Relaxed structures: P42/nmc ZrO2(100) on R-3m GaGeTe(0001)

4 cells of ZrO2(100) on 5 of GaGeTe(0001), with [010] along [10-10]; the film is strained by −2.4% and −2.6% in the plane and +2.0% along its normal. The learned potential PET-MAD placed the film on the substrate, for up to three pairs of terminations. DFT then relaxed up to 6 Å on each side of the interface, with the rest of the substrate held and the rest of the film rigid, and the same atoms of each slab alone.

The interface (20 Ga, 20 Ge, 88 O, 20 Te and 44 Zr atoms), relaxed in r2SCAN+rVV10:
192
Lattice="0 7.0215 0 -10.1347 -3.5107 0 0 0 56" pbc="T T F"
Te -10.127 -3.508 7.347
Te -8.1 0.002 7.347
Te -4.046 0.002 7.347
Te -6.073 3.513 7.347
Te -2.019 3.513 7.347
Ga -8.101 -2.338 8.603
Ga -10.128 1.173 8.603
Ga -6.074 1.173 8.603
Ga -2.021 1.173 8.603
Ga -4.047 4.684 8.603
Ge -8.107 -2.341 11.026
Ge -6.08 1.17 11.026
Ge -2.026 1.17 11.026
Ge -4.053 4.681 11.026
Ge 0.001 4.681 11.026
Ge -6.081 -1.17 11.839
Ge -8.108 2.34 11.839
Ge -4.054 2.341 11.839
Ge 0 2.341 11.839
Ge -2.027 5.851 11.839
Ga -6.081 -1.17 14.263
Ga -8.108 2.34 14.263
Ga -4.054 2.341 14.263
Ga 0 2.341 14.263
Ga -2.027 5.851 14.263
Te -8.108 0 15.523
Te -4.054 0 15.523
Te 0 0 15.523
Te -6.081 3.511 15.523
Te -2.027 3.511 15.523
Te -6.081 -1.17 19.089
Te -8.108 2.34 19.089
Te -4.054 2.341 19.089
Te 0 2.341 19.089
Te -2.027 5.851 19.089
Ga -8.108 0 20.349
Ga -4.054 0 20.349
Ga 0 0 20.349
Ga -6.081 3.511 20.349
Ga -2.027 3.511 20.349
Ge -8.108 0 22.773
Ge -4.054 0 22.773
Ge 0 0 22.773
Ge -6.081 3.511 22.773
Ge -2.027 3.511 22.773
Ge -8.101 -2.341 23.578
Ge -10.133 1.174 23.571
Ge -6.085 1.172 23.564
Ge -2.029 1.171 23.582
Ge -4.046 4.681 23.561
Ga -8.092 -2.405 26.009
Ga -2.04 1.105 26.016
Ga -6.105 1.17 25.986
Ga -4.03 4.684 25.982
Ga -0.003 4.731 25.997
Te -10.129 -1.165 27.17
Te -6.058 -1.17 27.211
Te -4.076 2.342 27.214
Te -8.106 2.327 27.309
Te -2.034 5.834 27.31
O -6.199 0.613 30.104
O -1.13 0.581 30.106
O -6.2 4.074 30.102
O -1.13 4.104 30.106
O -8.804 -2.921 30.165
O -8.803 0.585 30.164
O -3.735 0.559 30.154
O -3.736 4.127 30.155
Zr -10.104 -1.168 30.406
Zr -5.04 -1.167 30.402
Zr -10.107 2.344 30.418
Zr -5.042 2.344 30.402
Zr -7.537 0.59 31.794
Zr -2.474 0.585 31.788
Zr -7.537 4.096 31.794
Zr -2.474 4.101 31.788
O -8.879 -1.167 32.027
O -6.349 -1.168 31.987
O -3.817 -1.167 32.028
O -8.883 2.342 32.024
O -6.347 2.343 32.017
O -3.814 2.343 32.01
O -1.285 2.343 32.001
O -1.279 5.854 32.008
O -8.26 0.591 33.833
O -3.192 0.593 33.83
O -8.26 4.096 33.833
O -3.193 4.094 33.83
Zr -9.797 -1.167 33.949
O -5.747 0.585 33.925
O -0.68 0.588 33.929
Zr -4.73 2.343 33.946
O -5.747 4.101 33.926
O -0.679 4.098 33.929
Zr -4.727 -1.168 33.952
Zr -9.797 2.343 33.954
O -8.729 -1.166 35.696
O -6.171 -1.167 35.697
O -3.662 -1.166 35.696
Zr -7.241 0.588 35.697
Zr -2.174 0.588 35.697
O -8.729 2.345 35.696
O -6.171 2.344 35.697
O -3.662 2.345 35.696
O -1.104 2.343 35.697
Zr -7.241 4.098 35.697
Zr -2.174 4.098 35.697
O -1.104 5.854 35.697
Zr -9.749 -1.172 37.531
Zr -4.681 -1.172 37.531
O -8.263 0.581 37.531
O -5.754 0.583 37.53
O -3.196 0.581 37.531
O -0.686 0.583 37.53
Zr -9.749 2.338 37.531
Zr -4.681 2.338 37.531
O -8.263 4.091 37.531
O -5.754 4.094 37.53
O -3.196 4.091 37.531
O -0.686 4.094 37.53
O -8.729 -1.166 39.364
O -6.171 -1.167 39.365
O -3.662 -1.166 39.364
Zr -7.241 0.588 39.364
Zr -2.174 0.588 39.364
O -8.729 2.345 39.364
O -6.171 2.344 39.365
O -3.662 2.345 39.364
O -1.104 2.343 39.365
Zr -7.241 4.098 39.364
Zr -2.174 4.098 39.364
O -1.104 5.854 39.365
Zr -9.749 -1.172 41.199
Zr -4.681 -1.172 41.199
O -8.263 0.581 41.199
O -5.754 0.583 41.198
O -3.196 0.581 41.199
O -0.686 0.583 41.198
Zr -9.749 2.338 41.199
Zr -4.681 2.338 41.199
O -8.263 4.091 41.199
O -5.754 4.094 41.198
O -3.196 4.091 41.199
O -0.686 4.094 41.198
O -8.729 -1.166 43.032
O -6.171 -1.167 43.033
O -3.662 -1.166 43.032
Zr -7.241 0.588 43.032
Zr -2.174 0.588 43.032
O -8.729 2.345 43.032
O -6.171 2.344 43.033
O -3.662 2.345 43.032
O -1.104 2.343 43.033
Zr -7.241 4.098 43.032
Zr -2.174 4.098 43.032
O -1.104 5.854 43.033
Zr -9.8 -1.169 44.759
Zr -4.733 -1.169 44.759
O -5.737 0.587 44.781
O -0.67 0.588 44.781
Zr -9.8 2.342 44.759
Zr -4.733 2.342 44.759
O -5.737 4.098 44.781
O -0.67 4.098 44.781
O -8.255 0.59 44.902
O -3.188 0.59 44.902
O -8.255 4.101 44.902
O -3.188 4.101 44.902
O -8.95 -1.167 46.708
O -6.419 -1.168 46.745
O -3.882 -1.167 46.708
O -8.95 2.344 46.708
O -6.419 2.343 46.745
O -3.882 2.344 46.708
O -1.351 2.343 46.745
O -1.351 5.854 46.745
Zr -7.606 0.587 46.974
Zr -2.539 0.587 46.974
Zr -7.606 4.098 46.974
Zr -2.539 4.098 46.974
Zr -5.109 -1.167 48.316
Zr -5.109 2.343 48.316
Zr -0.042 2.344 48.316
Zr -0.042 5.854 48.316
O -8.877 -2.921 48.585
O -8.877 0.589 48.585
O -3.81 0.589 48.585
O -3.81 4.1 48.585
O -6.254 0.587 48.655
O -1.187 0.587 48.655
O -6.254 4.098 48.655
O -1.187 4.098 48.655

The strained slab of P42/nmc ZrO2(100) alone (88 O and 44 Zr atoms), relaxed in r2SCAN+rVV10:
132
Lattice="0 7.0215 0 -10.1347 -3.5107 0 0 0 32" pbc="T T F"
O -6.261 0.589 6.725
O -1.194 0.589 6.725
O -6.261 4.1 6.725
O -1.194 4.1 6.725
O -8.875 -2.922 6.787
O -8.875 0.59 6.787
O -3.808 0.59 6.787
O -3.808 4.1 6.787
Zr -5.105 -1.166 7.047
Zr -5.104 2.345 7.047
Zr -0.037 2.345 7.047
Zr -0.037 5.855 7.047
Zr -7.598 0.589 8.399
Zr -2.531 0.589 8.399
Zr -7.599 4.1 8.399
Zr -2.531 4.1 8.399
O -6.404 -1.166 8.631
O -6.404 2.345 8.631
O -1.337 2.345 8.631
O -1.337 5.855 8.631
O -8.936 -1.166 8.65
O -3.869 -1.166 8.65
O -8.936 2.345 8.65
O -3.869 2.345 8.65
O -8.271 0.589 10.463
O -3.204 0.589 10.463
O -8.271 4.1 10.463
O -3.204 4.1 10.463
Zr -9.81 -1.167 10.594
Zr -4.743 -1.166 10.594
O -5.755 0.589 10.574
O -0.688 0.589 10.574
Zr -9.81 2.344 10.594
Zr -4.743 2.344 10.594
O -5.755 4.1 10.574
O -0.688 4.1 10.574
O -8.737 -1.165 12.333
O -6.179 -1.166 12.334
O -3.67 -1.165 12.333
Zr -7.249 0.589 12.333
Zr -2.182 0.589 12.333
O -8.737 2.346 12.333
O -6.179 2.345 12.334
O -3.67 2.346 12.333
O -1.112 2.345 12.334
Zr -7.249 4.099 12.333
Zr -2.182 4.1 12.333
O -1.112 5.855 12.334
Zr -9.757 -1.171 14.167
Zr -4.689 -1.171 14.167
O -8.271 0.582 14.168
O -5.762 0.584 14.167
O -3.204 0.582 14.168
O -0.695 0.584 14.167
Zr -9.757 2.34 14.167
Zr -4.689 2.34 14.167
O -8.271 4.092 14.168
O -5.762 4.095 14.167
O -3.204 4.092 14.168
O -0.695 4.095 14.167
O -8.737 -1.165 16.001
O -6.179 -1.166 16.002
O -3.67 -1.165 16.001
Zr -7.249 0.589 16.001
Zr -2.182 0.589 16.001
O -8.737 2.346 16.001
O -6.179 2.345 16.002
O -3.67 2.346 16.001
O -1.112 2.345 16.002
Zr -7.249 4.099 16.001
Zr -2.182 4.1 16.001
O -1.112 5.855 16.002
Zr -9.757 -1.171 17.835
Zr -4.689 -1.171 17.835
O -8.271 0.582 17.835
O -5.762 0.584 17.835
O -3.204 0.582 17.835
O -0.695 0.584 17.835
Zr -9.757 2.34 17.835
Zr -4.689 2.34 17.835
O -8.271 4.092 17.835
O -5.762 4.095 17.835
O -3.204 4.092 17.835
O -0.695 4.095 17.835
O -8.737 -1.165 19.669
O -6.179 -1.166 19.669
O -3.67 -1.165 19.669
Zr -7.249 0.589 19.669
Zr -2.182 0.589 19.669
O -8.737 2.346 19.669
O -6.179 2.345 19.669
O -3.67 2.346 19.669
O -1.112 2.345 19.669
Zr -7.249 4.099 19.669
Zr -2.182 4.1 19.669
O -1.112 5.855 19.669
Zr -9.809 -1.167 21.396
Zr -4.741 -1.167 21.396
O -5.745 0.589 21.417
O -0.678 0.589 21.417
Zr -9.809 2.343 21.396
Zr -4.741 2.343 21.396
O -5.745 4.099 21.417
O -0.678 4.099 21.417
O -8.263 0.591 21.539
O -3.196 0.591 21.539
O -8.263 4.102 21.539
O -3.196 4.102 21.539
O -8.958 -1.166 23.345
O -3.89 -1.166 23.345
O -8.958 2.345 23.345
O -3.89 2.345 23.345
O -6.427 -1.167 23.381
O -6.427 2.344 23.381
O -1.359 2.344 23.381
O -1.359 5.855 23.381
Zr -7.614 0.588 23.61
Zr -2.547 0.588 23.61
Zr -7.614 4.099 23.61
Zr -2.547 4.099 23.61
Zr -5.117 -1.166 24.952
Zr -5.117 2.345 24.952
Zr -0.05 2.345 24.952
Zr -0.05 5.855 24.952
O -8.886 -2.92 25.221
O -8.886 0.59 25.221
O -3.818 0.59 25.221
O -3.818 4.101 25.221
O -6.262 0.588 25.292
O -1.195 0.588 25.292
O -6.262 4.099 25.292
O -1.195 4.099 25.292
